Relaxed structures: Fm-3m YSe(100) on P63/mmc Tm(0001)

10 cells of YSe(100) on 15 of Tm(0001), with [021] along [7-5-20]; the film is strained by +1.5% and −2.3% in the plane and +0.3% along its normal. The learned potential PET-MAD placed the film on the substrate, for up to three pairs of terminations. DFT then relaxed up to 6 Å on each side of the interface, with the rest of the substrate held and the rest of the film rigid, and the same atoms of each slab alone.

The interface (50 Se, 75 Tm and 50 Y atoms), relaxed in r2SCAN+rVV10:
175
Lattice="-3.5479 12.2902 0 -12.4175 -3.0725 0 0 0 40.32" pbc="T T F"
Tm -10.643 -2.062 7.142
Tm -12.417 1.011 7.142
Tm -8.869 1.011 7.142
Tm -5.321 1.011 7.142
Tm -1.773 1.011 7.142
Tm -14.191 4.083 7.142
Tm -10.643 4.083 7.142
Tm -7.095 4.083 7.142
Tm -3.547 4.083 7.142
Tm -12.417 7.156 7.142
Tm -8.869 7.156 7.142
Tm -5.321 7.156 7.142
Tm -10.643 10.228 7.142
Tm -7.095 10.228 7.142
Tm -3.547 10.228 7.142
Tm -12.417 -1.027 9.928
Tm -8.869 -1.027 9.928
Tm -5.321 -1.027 9.928
Tm -10.643 2.046 9.928
Tm -7.095 2.046 9.928
Tm -3.547 2.046 9.928
Tm -12.417 5.118 9.928
Tm -8.869 5.118 9.928
Tm -5.321 5.118 9.928
Tm -1.773 5.118 9.928
Tm -14.191 8.191 9.928
Tm -10.643 8.191 9.928
Tm -7.095 8.191 9.928
Tm -3.547 8.191 9.928
Tm -5.321 11.263 9.928
Tm -10.644 -2.048 12.827
Tm -12.418 1.024 12.827
Tm -8.87 1.024 12.827
Tm -5.322 1.024 12.827
Tm -1.774 1.024 12.827
Tm -14.191 4.097 12.827
Tm -10.644 4.097 12.827
Tm -7.096 4.097 12.827
Tm -3.548 4.097 12.827
Tm -12.418 7.169 12.827
Tm -8.87 7.169 12.827
Tm -5.322 7.169 12.827
Tm -10.644 10.242 12.827
Tm -7.096 10.242 12.827
Tm -3.548 10.242 12.827
Tm -3.569 2.055 15.542
Tm -12.44 -1.045 15.56
Tm -8.854 -1.025 15.58
Tm -5.341 -1.03 15.621
Tm -10.622 2.033 15.584
Tm -7.093 2.073 15.606
Tm -12.391 5.1 15.601
Tm -8.855 5.132 15.642
Tm -5.338 5.143 15.579
Tm -1.738 5.117 15.566
Tm -14.201 8.146 15.566
Tm -7.107 8.202 15.609
Tm -3.526 8.182 15.625
Tm -5.335 11.268 15.603
Tm -10.675 8.179 15.72
Tm -10.668 -2.168 18.137
Tm -3.511 4.218 18.15
Tm -12.269 0.871 18.289
Tm -5.298 1.037 18.345
Tm -1.882 1.177 18.343
Tm -10.696 4.049 18.296
Tm -5.248 7.246 18.258
Tm -7.067 10.27 18.285
Tm -8.881 1.044 18.386
Tm -14.063 3.986 18.398
Tm -12.633 7.013 18.364
Tm -3.621 10.313 18.397
Tm -6.981 4.092 18.556
Tm -8.813 7.177 18.584
Tm -10.685 10.31 18.559
Se -12.232 5.039 20.744
Se -14.404 8.359 20.708
Se -3.19 5.926 20.783
Se -5.417 9.27 20.757
Se -0.822 2.538 20.887
Se -4.119 0.365 20.979
Se -9.896 1.642 21.066
Se -7.518 -1.77 21.311
Se -6.557 3.787 21.305
Y -10.351 -1.121 21.405
Y -1.261 -0.297 21.424
Y -12.775 2.302 21.417
Y -3.707 3.125 21.408
Se -8.805 7.161 21.352
Y -2.609 8.693 21.428
Y -7.017 1.008 21.455
Y -9.367 4.412 21.474
Y -6.01 6.522 21.475
Y -11.592 7.776 21.487
Y -8.264 9.914 21.478
Y -14.493 8.361 23.836
Y -0.822 2.541 23.87
Y -12.221 4.998 23.86
Y -3.116 5.941 23.853
Y -5.386 9.316 23.869
Y -4.15 0.396 23.95
Y -9.905 1.623 23.986
Y -7.571 -1.755 24.111
Y -6.469 3.773 24.106
Y -8.806 7.156 24.141
Se -10.416 -1.154 24.232
Se -1.338 -0.212 24.247
Se -12.72 2.23 24.242
Se -3.635 3.168 24.232
Se -7.03 1.011 24.26
Se -9.348 4.383 24.267
Se -5.953 6.554 24.264
Se -11.657 7.757 24.271
Se -2.594 8.688 24.253
Se -8.252 9.926 24.267
Se -7.561 -1.756 27.062
Y -10.399 -1.141 27.062
Y -1.352 -0.219 27.062
Se -4.19 0.395 27.062
Y -7.029 1.01 27.062
Se -9.867 1.624 27.062
Y -12.705 2.239 27.062
Se -0.82 2.546 27.062
Y -3.658 3.16 27.062
Se -6.496 3.775 27.062
Y -9.335 4.389 27.062
Se -12.173 5.004 27.062
Se -3.126 5.926 27.062
Y -5.964 6.54 27.062
Se -8.803 7.155 27.062
Y -11.641 7.769 27.062
Se -14.479 8.384 27.062
Y -2.594 8.691 27.062
Se -5.432 9.306 27.062
Y -8.27 9.92 27.062
Se -10.399 -1.144 29.852
Se -1.352 -0.222 29.852
Se -7.029 1.007 29.852
Se -12.705 2.236 29.852
Se -3.658 3.158 29.852
Se -9.335 4.386 29.852
Se -5.964 6.537 29.852
Se -11.641 7.766 29.852
Se -2.594 8.688 29.852
Se -8.27 9.917 29.852
Y -7.56 -1.76 30.002
Y -4.19 0.391 30.002
Y -9.866 1.62 30.002
Y -0.819 2.541 30.002
Y -6.496 3.77 30.002
Y -12.172 5 30.002
Y -3.126 5.921 30.002
Y -8.802 7.15 30.002
Y -14.479 8.379 30.002
Y -5.432 9.301 30.002
Y -10.399 -1.141 32.577
Y -1.352 -0.219 32.577
Y -7.028 1.01 32.577
Y -12.705 2.239 32.577
Y -3.658 3.161 32.577
Y -9.334 4.39 32.577
Y -5.964 6.541 32.577
Y -11.64 7.77 32.577
Y -2.593 8.692 32.577
Y -8.27 9.921 32.577
Se -7.561 -1.755 32.981
Se -4.191 0.396 32.981
Se -9.867 1.625 32.981
Se -0.82 2.547 32.981
Se -6.497 3.776 32.981
Se -12.174 5.005 32.981
Se -3.126 5.926 32.981
Se -8.803 7.155 32.981
Se -14.48 8.384 32.981
Se -5.433 9.306 32.981

The strained slab of Fm-3m YSe(100) alone (50 Se and 50 Y atoms), relaxed in r2SCAN+rVV10:
100
Lattice="-3.5479 12.2902 0 -12.4175 -3.0725 0 0 0 25.6" pbc="T T F"
Se -7.564 -1.75 6.745
Se -4.193 0.4 6.745
Se -9.87 1.629 6.745
Se -0.823 2.551 6.745
Se -6.499 3.78 6.745
Se -12.176 5.009 6.745
Se -3.129 5.931 6.745
Se -8.805 7.16 6.745
Se -14.482 8.389 6.745
Se -5.435 9.311 6.745
Y -10.402 -1.136 7.251
Y -1.355 -0.214 7.251
Y -7.031 1.015 7.251
Y -12.708 2.244 7.251
Y -3.661 3.166 7.251
Y -9.338 4.395 7.251
Y -5.967 6.545 7.251
Y -11.643 7.774 7.251
Y -2.597 8.696 7.251
Y -8.273 9.925 7.251
Y -7.563 -1.751 9.715
Y -4.193 0.399 9.715
Y -9.869 1.628 9.715
Y -0.822 2.55 9.715
Y -6.499 3.779 9.715
Y -12.175 5.008 9.715
Y -3.129 5.93 9.715
Y -8.805 7.159 9.715
Y -14.482 8.388 9.715
Y -5.434 9.31 9.715
Se -10.401 -1.137 10.012
Se -1.355 -0.215 10.012
Se -7.031 1.014 10.012
Se -12.708 2.243 10.012
Se -3.66 3.165 10.012
Se -9.337 4.394 10.013
Se -5.967 6.545 10.012
Se -11.643 7.774 10.012
Se -2.596 8.695 10.012
Se -8.272 9.924 10.012
Se -7.563 -1.751 12.808
Y -10.402 -1.136 12.808
Y -1.355 -0.214 12.808
Se -4.193 0.4 12.808
Y -7.031 1.015 12.808
Se -9.869 1.629 12.808
Y -12.708 2.244 12.808
Se -0.822 2.551 12.808
Y -3.661 3.166 12.808
Se -6.499 3.78 12.808
Y -9.337 4.395 12.808
Se -12.176 5.009 12.808
Se -3.129 5.931 12.808
Y -5.967 6.545 12.808
Se -8.805 7.16 12.808
Y -11.643 7.774 12.808
Se -14.482 8.389 12.808
Y -2.596 8.696 12.808
Se -5.435 9.311 12.808
Y -8.273 9.925 12.808
Se -10.402 -1.139 15.599
Se -1.355 -0.217 15.599
Se -7.031 1.012 15.599
Se -12.708 2.241 15.599
Se -3.661 3.163 15.599
Se -9.337 4.392 15.599
Se -5.967 6.542 15.599
Se -11.643 7.771 15.599
Se -2.596 8.693 15.599
Se -8.273 9.922 15.599
Y -7.563 -1.755 15.748
Y -4.192 0.396 15.748
Y -9.869 1.625 15.748
Y -0.822 2.547 15.748
Y -6.499 3.776 15.748
Y -12.175 5.005 15.748
Y -3.128 5.926 15.748
Y -8.805 7.155 15.748
Y -14.481 8.384 15.748
Y -5.434 9.306 15.748
Y -10.401 -1.135 18.323
Y -1.354 -0.214 18.323
Y -7.031 1.015 18.323
Y -12.707 2.244 18.323
Y -3.66 3.166 18.323
Y -9.337 4.395 18.323
Y -5.966 6.546 18.323
Y -11.643 7.775 18.323
Y -2.596 8.697 18.323
Y -8.273 9.926 18.323
Se -7.564 -1.75 18.728
Se -4.193 0.401 18.728
Se -9.87 1.63 18.728
Se -0.823 2.552 18.728
Se -6.5 3.781 18.728
Se -12.176 5.01 18.728
Se -3.129 5.932 18.728
Se -8.806 7.161 18.728
Se -14.482 8.39 18.728
Se -5.435 9.311 18.728
